Relaxed point defects in TaMoC (C2/m)

Each is one defect in a periodic cell, named by the atoms that it adds and removes. Nearby atoms may have rearranged, and its site needn't be the most stable one. Unless it was free, the lattice is the bulk crystal's, which may come from another functional.

One interstitial F atom (C24FMo24Ta24), relaxed in LDA with the lattice free:
73
Lattice="2.5454 -9.1758 -4.661 -2.5454 -9.1758 4.661 -10.8016 0 -0.0168" pbc="T T T"
Mo 0.632 -10.718 -3.743
Mo -4.766 -9.187 -3.738
Mo 0.632 -7.656 -3.743
C -6.199 -10.711 -3.485
C -0.805 -9.187 -3.478
C -6.199 -7.662 -3.485
Ta -2.3 -10.721 -3.279
Ta -2.3 -7.652 -3.279
Ta -7.774 -9.187 -3.124
Ta -0.528 -15.3 -1.36
Ta -5.902 -13.754 -1.376
Ta -0.509 -12.242 -1.358
Ta -5.91 -10.722 -1.372
Ta -0.512 -9.187 -1.37
Ta -5.91 -7.651 -1.372
Ta -0.509 -6.132 -1.358
Ta -5.902 -4.619 -1.376
Ta -0.528 -3.073 -1.36
C -7.36 -15.228 -1.196
C -2.016 -13.766 -1.166
C -7.416 -12.232 -1.18
C -2.012 -10.712 -1.163
C -2.012 -7.662 -1.163
C -7.416 -6.141 -1.18
C -2.016 -4.608 -1.166
C -7.36 -3.145 -1.196
C -7.399 -9.187 -1.089
Mo -3.46 -15.287 -0.918
Mo -8.845 -13.751 -0.936
Mo -3.441 -12.238 -0.918
Mo -8.856 -10.717 -0.912
Mo -3.454 -9.187 -0.933
Mo -8.856 -7.657 -0.912
Mo -3.441 -6.135 -0.918
Mo -8.845 -4.623 -0.936
Mo -3.46 -3.087 -0.918
Mo -7.297 -15.29 0.921
Mo -1.91 -13.775 0.936
Mo -7.3 -12.244 0.927
Mo -1.916 -10.714 0.947
Mo -7.316 -9.187 0.946
Mo -1.916 -7.66 0.947
Mo -7.3 -6.129 0.927
Mo -1.91 -4.599 0.936
Mo -7.297 -3.083 0.921
C -3.399 -9.187 1.126
C -3.339 -15.304 1.189
C -8.728 -13.783 1.167
C -3.342 -12.253 1.183
C -8.739 -10.724 1.189
C -8.739 -7.65 1.189
C -3.342 -6.12 1.183
C -8.728 -4.59 1.167
C -3.339 -3.069 1.189
Ta -4.875 -10.751 1.334
Ta -4.875 -7.623 1.334
Ta -10.239 -15.319 1.359
Ta -4.844 -13.782 1.387
Ta -10.224 -12.268 1.355
Ta -10.244 -9.187 1.384
Ta -10.224 -6.106 1.355
Ta -4.844 -4.592 1.387
Ta -10.239 -3.054 1.359
Ta -3.294 -9.187 3.19
Ta -8.467 -10.728 3.297
Ta -8.467 -7.646 3.297
C -4.645 -10.742 3.455
C -9.974 -9.187 3.485
C -4.645 -7.632 3.455
Mo -11.313 -10.878 3.702
Mo -6.051 -9.187 3.75
Mo -11.313 -7.495 3.702
F -12.424 -9.187 4.158
